Relaxed point defects in TiRhSi (Pnma)

Each is one defect in a periodic cell, named by the atoms that it adds and removes. Nearby atoms may have rearranged, and its site needn't be the most stable one. Unless it was free, the lattice is the bulk crystal's, which may come from another functional.

Cu in place of one Ti atom (CuRh16Si16Ti15), relaxed in r2SCAN:
48
Lattice="-6.2584 0 7.2216 -6.2584 0 -7.2216 6.2584 -7.6077 0" pbc="T T T"
Si -1.669 -4.759 -6.341
Cu 0.153 -6.657 -6.085
Ti -3.001 -2.856 -4.937
Si -4.875 -0.932 -4.534
Rh -0.958 -4.779 -4.08
Rh -7.217 -0.927 -4.08
Rh 1 -6.657 -3.129
Rh -5.306 -2.833 -3.149
Si -1.443 -2.874 -2.763
Si -7.701 -2.832 -2.763
Si -1.399 -6.657 -2.693
Ti -3.268 -4.751 -2.28
Ti -9.527 -0.954 -2.28
Ti -3.298 -0.963 -2.309
Ti -6.42 -4.719 -1.331
Ti -0.14 -4.75 -1.279
Ti -6.398 -0.956 -1.279
Si 1.697 -6.657 -0.856
Si -4.576 -2.843 -0.867
Si -4.573 -6.657 -0.844
Rh -2.202 -6.657 -0.461
Rh 4.102 -6.657 -0.454
Rh -8.44 -2.852 -0.472
Rh -2.181 -2.854 -0.472
Rh 2.2 -4.751 0.472
Rh -4.093 -4.75 0.458
Rh -10.352 -0.956 0.458
Rh -4.058 -0.955 0.472
Si -1.687 -4.765 0.88
Si -7.946 -0.941 0.88
Si -1.669 -0.947 0.881
Ti 0.151 -6.657 1.319
Ti 0.154 -2.929 1.334
Ti -6.105 -2.777 1.334
Ti -2.985 -6.657 2.282
Ti 3.317 -6.657 2.305
Ti -3.001 -2.85 2.284
Si -4.875 -4.774 2.688
Si 1.463 -4.777 2.762
Si -4.795 -0.929 2.762
Rh -0.951 -4.752 3.16
Rh -7.21 -0.954 3.16
Rh 0.938 -6.657 4.127
Rh -5.306 -2.873 4.073
Si -1.459 -6.657 4.486
Ti -3.298 -4.743 4.913
Ti -6.42 -0.986 5.891
Si -4.576 -2.863 6.355

Cu in place of one Rh atom (CuRh15Si16Ti16), relaxed in r2SCAN:
48
Lattice="-6.2584 0 7.2216 -6.2584 0 -7.2216 6.2584 -7.6077 0" pbc="T T T"
Si -1.668 -4.751 -6.344
Ti 0.144 -6.655 -5.925
Ti -2.964 -2.861 -4.934
Si -4.794 -0.92 -4.484
Rh -0.927 -4.774 -4.052
Rh -7.186 -0.926 -4.052
Cu 0.934 -6.654 -3.146
Rh -5.297 -2.826 -3.145
Si -1.47 -6.653 -2.721
Si -7.691 -2.851 -2.732
Si -1.433 -2.848 -2.732
Ti -3.279 -4.746 -2.288
Ti -9.537 -0.953 -2.286
Ti -3.267 -0.924 -2.293
Ti -6.403 -4.774 -1.322
Ti -0.16 -4.769 -1.311
Ti -6.418 -0.932 -1.312
Si -4.561 -6.654 -0.875
Si 1.657 -6.654 -0.861
Si -4.566 -2.834 -0.879
Rh 4.08 -6.653 -0.474
Rh -2.17 -2.851 -0.464
Rh -8.429 -2.85 -0.464
Rh -2.176 -6.654 -0.44
Rh -4.083 -4.734 0.448
Rh -10.342 -0.966 0.449
Rh 2.196 -4.748 0.475
Rh -4.061 -0.952 0.476
Si -1.691 -4.748 0.887
Si -7.95 -0.952 0.886
Si -1.668 -0.948 0.877
Ti 0.151 -6.654 1.315
Ti -6.096 -2.869 1.325
Ti 0.164 -2.828 1.325
Ti -3.015 -6.654 2.306
Ti 3.286 -6.653 2.297
Ti -2.963 -2.84 2.286
Si -4.795 -4.78 2.735
Si 1.448 -4.741 2.74
Si -4.81 -0.959 2.74
Rh -0.931 -4.739 3.146
Rh -7.189 -0.96 3.145
Rh 0.963 -6.654 4.064
Rh -5.296 -2.874 4.077
Si -1.45 -6.654 4.456
Ti -3.268 -4.777 4.929
Ti -6.402 -0.926 5.9
Si -4.566 -2.866 6.341

Cu in place of one Si atom (CuRh16Si15Ti16), relaxed in r2SCAN:
48
Lattice="-6.2584 0 7.2216 -6.2584 0 -7.2216 6.2584 -7.6077 0" pbc="T T T"
Si -1.682 -4.749 -6.354
Ti 0.115 -6.657 -5.913
Ti -2.988 -2.866 -4.961
Si -4.828 -0.973 -4.5
Rh -0.96 -4.734 -4.08
Rh -7.219 -0.972 -4.08
Rh 0.98 -6.657 -3.259
Rh -5.317 -2.845 -3.132
Si -1.4 -6.657 -2.744
Si -7.729 -2.875 -2.745
Si -1.47 -2.831 -2.745
Ti -3.269 -4.785 -2.281
Ti -9.527 -0.921 -2.281
Ti -3.319 -0.83 -2.223
Ti -6.398 -4.737 -1.317
Ti -0.145 -4.711 -1.343
Ti -6.403 -0.995 -1.343
Si -4.574 -6.657 -0.863
Cu 1.558 -6.657 -0.879
Si -4.549 -2.851 -0.873
Rh -2.158 -6.657 -0.473
Rh 4.081 -6.657 -0.472
Rh -2.173 -2.857 -0.477
Rh -8.431 -2.849 -0.477
Rh -4.061 -4.759 0.471
Rh 2.178 -4.741 0.515
Rh -4.08 -0.965 0.515
Rh -10.32 -0.947 0.471
Si -1.663 -4.757 0.866
Si -1.682 -0.957 0.867
Si -7.922 -0.949 0.866
Ti 0.194 -6.657 1.311
Ti 0.16 -2.871 1.315
Ti -6.099 -2.835 1.315
Ti -2.958 -6.657 2.285
Ti 3.29 -6.657 2.279
Ti -2.988 -2.84 2.26
Si -4.828 -4.732 2.722
Si 1.438 -4.753 2.77
Si -4.821 -0.952 2.77
Rh -0.961 -4.754 3.153
Rh -7.22 -0.951 3.153
Rh 0.952 -6.657 4.079
Rh -5.317 -2.861 4.089
Si -1.424 -6.657 4.489
Ti -3.319 -4.876 4.999
Ti -6.398 -0.969 5.905
Si -4.549 -2.855 6.349
